Relaxed crystal structures

CrIrSi2 (Pm-3m), relaxed in r2SCAN:
{"group": "Pm-3m", "cell": {"a": 5.787}, "sites": [["Cr", "1a", 0, 0, 0], ["Cr", "3d", 0.5, 0, 0], ["Ir", "1b", 0.5, 0.5, 0.5], ["Ir", "3c", 0, 0.5, 0.5], ["Si", "8g", 0.2395, 0.2395, 0.2395]]}

CrIrSi2 (P21), relaxed in r2SCAN:
{"group": "P2_1", "cell": {"a": 4.667, "b": 4.658, "c": 4.694, "beta": 89.79}, "sites": [["Cr", "2a", 0.1323, 0.135, 0.8882], ["Ir", "2a", 0.6367, 0.369, 0.6205], ["Si", "2a", 0.8486, 0.8397, 0.6007], ["Si", "2a", 0.3283, 0.6556, 0.9108]]}

CrIrSi2 (Pmn21), relaxed in r2SCAN:
{"group": "Pmn2_1", "cell": {"a": 3.077, "b": 5.587, "c": 6.404}, "sites": [["Cr", "2a", 0, 0.7577, 0.2], ["Ir", "2a", 0, 0.2557, 0.3123], ["Si", "2a", 0, 0.9177, 0.5557], ["Si", "2a", 0, 0.4262, 0.9466]]}

CrIrSi2 (Pnma), relaxed in r2SCAN:
{"group": "Pnma", "cell": {"a": 6.28, "b": 3.897, "c": 9.318}, "sites": [["Cr", "4c", 0.2345, 0.25, 0.7014], ["Ir", "4c", 0.0932, 0.25, 0.4026], ["Si", "4c", 0.2329, 0.25, 0.9872], ["Si", "4c", 0.4683, 0.25, 0.3353]]}

CrIrSi2 (P21/m), relaxed in r2SCAN:
{"group": "P2_1/m", "cell": {"a": 5.612, "b": 3.031, "c": 6.452, "beta": 89.32}, "sites": [["Cr", "2e", 0.0005, 0.25, 0.1844], ["Ir", "2e", 0.5043, 0.25, 0.2932], ["Si", "2e", 0.1723, 0.25, 0.5502], ["Si", "2e", 0.6758, 0.25, 0.942]]}

CrIrSi2 (P21/c), relaxed in r2SCAN:
{"group": "P2_1/n", "cell": {"a": 5.57, "b": 6.406, "c": 6.157, "beta": 90}, "sites": [["Cr", "4e", 0.0065, 0.1831, 0.1155], ["Ir", "4e", 0.0035, 0.204, 0.6315], ["Si", "4e", 0.1752, 0.5486, 0.1145], ["Si", "4e", 0.1667, 0.5638, 0.6383]]}

CrIrSi2 (P21/c), relaxed in r2SCAN:
{"group": "P2_1/c", "cell": {"a": 5.994, "b": 5.644, "c": 7.051, "beta": 114.79}, "sites": [["Cr", "4e", 0.2224, 0.0086, 0.1864], ["Ir", "4e", 0.7251, 0.0043, 0.2031], ["Si", "4e", 0.4114, 0.1752, 0.5476], ["Si", "4e", 0.8995, 0.1784, 0.5594]]}

CrIrSi2 (P21/c), relaxed in r2SCAN:
{"group": "P2_1/a", "cell": {"a": 5.669, "b": 6.384, "c": 5.971, "beta": 90.09}, "sites": [["Cr", "4e", 0.0068, 0.1925, 0.1263], ["Ir", "4e", 0.0101, 0.1973, 0.6242], ["Si", "4e", 0.1763, 0.5565, 0.1186], ["Si", "4e", 0.1839, 0.5533, 0.6298]]}

CrIrSi2 (P21/c), no spin, relaxed in r2SCAN:
{"group": "P2_1/c", "cell": {"a": 5.984, "b": 5.668, "c": 6.97, "beta": 116.71}, "sites": [["Cr", "4e", 0.2007, 0.0105, 0.1687], ["Ir", "4e", 0.7198, 0.0074, 0.2004], ["Si", "4e", 0.4035, 0.1777, 0.5496], ["Si", "4e", 0.8899, 0.1724, 0.5643]]}

CrIrSi2 (Pna21), relaxed in r2SCAN:
{"group": "Pna2_1", "cell": {"a": 12.834, "b": 6.088, "c": 5.596}, "sites": [["Cr", "4a", 0.0316, 0.2507, 0.508], ["Cr", "4a", 0.2184, 0.4973, 0.4933], ["Ir", "4a", 0.0231, 0.7494, 0.5042], ["Ir", "4a", 0.2272, 0.0072, 0.4965], ["Si", "4a", 0.1494, 0.7604, 0.1765], ["Si", "4a", 0.1551, 0.2418, 0.173], ["Si", "4a", 0.1004, 0.9914, 0.8251], ["Si", "4a", 0.0951, 0.5103, 0.8268]]}

CrIrSi2 (P21/c), relaxed in r2SCAN:
{"group": "P2_1/c", "cell": {"a": 4.586, "b": 4.6, "c": 9.869, "beta": 89.25}, "sites": [["Cr", "4e", 0.1296, 0.2447, 0.0491], ["Ir", "4e", 0.3612, 0.511, 0.3131], ["Si", "4e", 0.1443, 0.0381, 0.2929], ["Si", "4e", 0.3567, 0.7244, 0.0309]]}
